Relaxed crystal structures

FeSi26C27 (F-43m), relaxed in r2SCAN:
{"group": "F-43m", "cell": {"a": 13.091}, "sites": [["Fe", "4a", 0, 0, 0], ["Si", "16e", 0.3333, 0.3333, 0.3333], ["Si", "16e", 0.6667, 0.6667, 0.6667], ["Si", "24f", 0.3333, 0, 0], ["Si", "48h", 0.1668, 0.1668, 0.0004], ["C", "4c", 0.25, 0.25, 0.25], ["C", "16e", 0.5833, 0.5833, 0.5833], ["C", "16e", 0.9131, 0.9131, 0.9131], ["C", "24g", 0.5833, 0.25, 0.25], ["C", "48h", 0.0834, 0.0834, 0.2501]]}

PdSi26C27 (F-43m), relaxed in r2SCAN:
{"group": "F-43m", "cell": {"a": 13.116}, "sites": [["Pd", "4a", 0, 0, 0], ["Si", "16e", 0.3334, 0.3334, 0.3334], ["Si", "16e", 0.6666, 0.6666, 0.6666], ["Si", "24f", 0.3333, 0, 0], ["Si", "48h", 0.1673, 0.1673, 0.0007], ["C", "4c", 0.25, 0.25, 0.25], ["C", "16e", 0.5833, 0.5833, 0.5833], ["C", "16e", 0.9091, 0.9091, 0.9091], ["C", "24g", 0.5835, 0.25, 0.25], ["C", "48h", 0.0834, 0.0834, 0.2502]]}

AgSi26C27 (F-43m), relaxed in r2SCAN:
{"group": "F-43m", "cell": {"a": 13.132}, "sites": [["Ag", "4a", 0, 0, 0], ["Si", "16e", 0.3333, 0.3333, 0.3333], ["Si", "16e", 0.6666, 0.6666, 0.6666], ["Si", "24f", 0.3333, 0, 0], ["Si", "48h", 0.1674, 0.1674, 0.0005], ["C", "4c", 0.25, 0.25, 0.25], ["C", "16e", 0.5833, 0.5833, 0.5833], ["C", "16e", 0.9063, 0.9063, 0.9063], ["C", "24g", 0.5835, 0.25, 0.25], ["C", "48h", 0.0834, 0.0834, 0.2501]]}

PdSi26C27 (F-43m), relaxed in r2SCANh:
{"group": "F-43m", "cell": {"a": 13.092}, "sites": [["Pd", "4a", 0, 0, 0], ["Si", "16e", 0.3334, 0.3334, 0.3334], ["Si", "16e", 0.6666, 0.6666, 0.6666], ["Si", "24f", 0.3333, 0, 0], ["Si", "48h", 0.1673, 0.1673, 0.0007], ["C", "4c", 0.25, 0.25, 0.25], ["C", "16e", 0.5834, 0.5834, 0.5834], ["C", "16e", 0.9091, 0.9091, 0.9091], ["C", "24g", 0.5835, 0.25, 0.25], ["C", "48h", 0.0834, 0.0834, 0.2502]]}

CuSi26C27 (F-43m), relaxed in r2SCAN:
{"group": "F-43m", "cell": {"a": 13.092}, "sites": [["Cu", "4a", 0, 0, 0], ["Si", "16e", 0.3333, 0.3333, 0.3333], ["Si", "16e", 0.6666, 0.6666, 0.6666], ["Si", "24f", 0.3333, 0, 0], ["Si", "48h", 0.1667, 0.1667, 0.0007], ["C", "4c", 0.25, 0.25, 0.25], ["C", "16e", 0.5833, 0.5833, 0.5833], ["C", "16e", 0.9116, 0.9116, 0.9116], ["C", "24g", 0.5834, 0.25, 0.25], ["C", "48h", 0.0834, 0.0834, 0.2501]]}

CoSi26C27 (F-43m), relaxed in r2SCAN:
{"group": "F-43m", "cell": {"a": 13.076}, "sites": [["Co", "4a", 0, 0, 0], ["Si", "16e", 0.3334, 0.3334, 0.3334], ["Si", "16e", 0.6666, 0.6666, 0.6666], ["Si", "24f", 0.3333, 0, 0], ["Si", "48h", 0.1665, 0.1665, 0.0008], ["C", "4c", 0.25, 0.25, 0.25], ["C", "16e", 0.5833, 0.5833, 0.5833], ["C", "16e", 0.915, 0.915, 0.915], ["C", "24g", 0.5834, 0.25, 0.25], ["C", "48h", 0.0834, 0.0834, 0.2502]]}

RuSi26C27 (F-43m), relaxed in r2SCAN:
{"group": "F-43m", "cell": {"a": 13.112}, "sites": [["Ru", "4a", 0, 0, 0], ["Si", "16e", 0.3334, 0.3334, 0.3334], ["Si", "16e", 0.6666, 0.6666, 0.6666], ["Si", "24f", 0.3332, 0, 0], ["Si", "48h", 0.1675, 0.1675, 0.0004], ["C", "4c", 0.25, 0.25, 0.25], ["C", "16e", 0.5833, 0.5833, 0.5833], ["C", "16e", 0.9126, 0.9126, 0.9126], ["C", "24g", 0.5835, 0.25, 0.25], ["C", "48h", 0.0834, 0.0834, 0.2501]]}
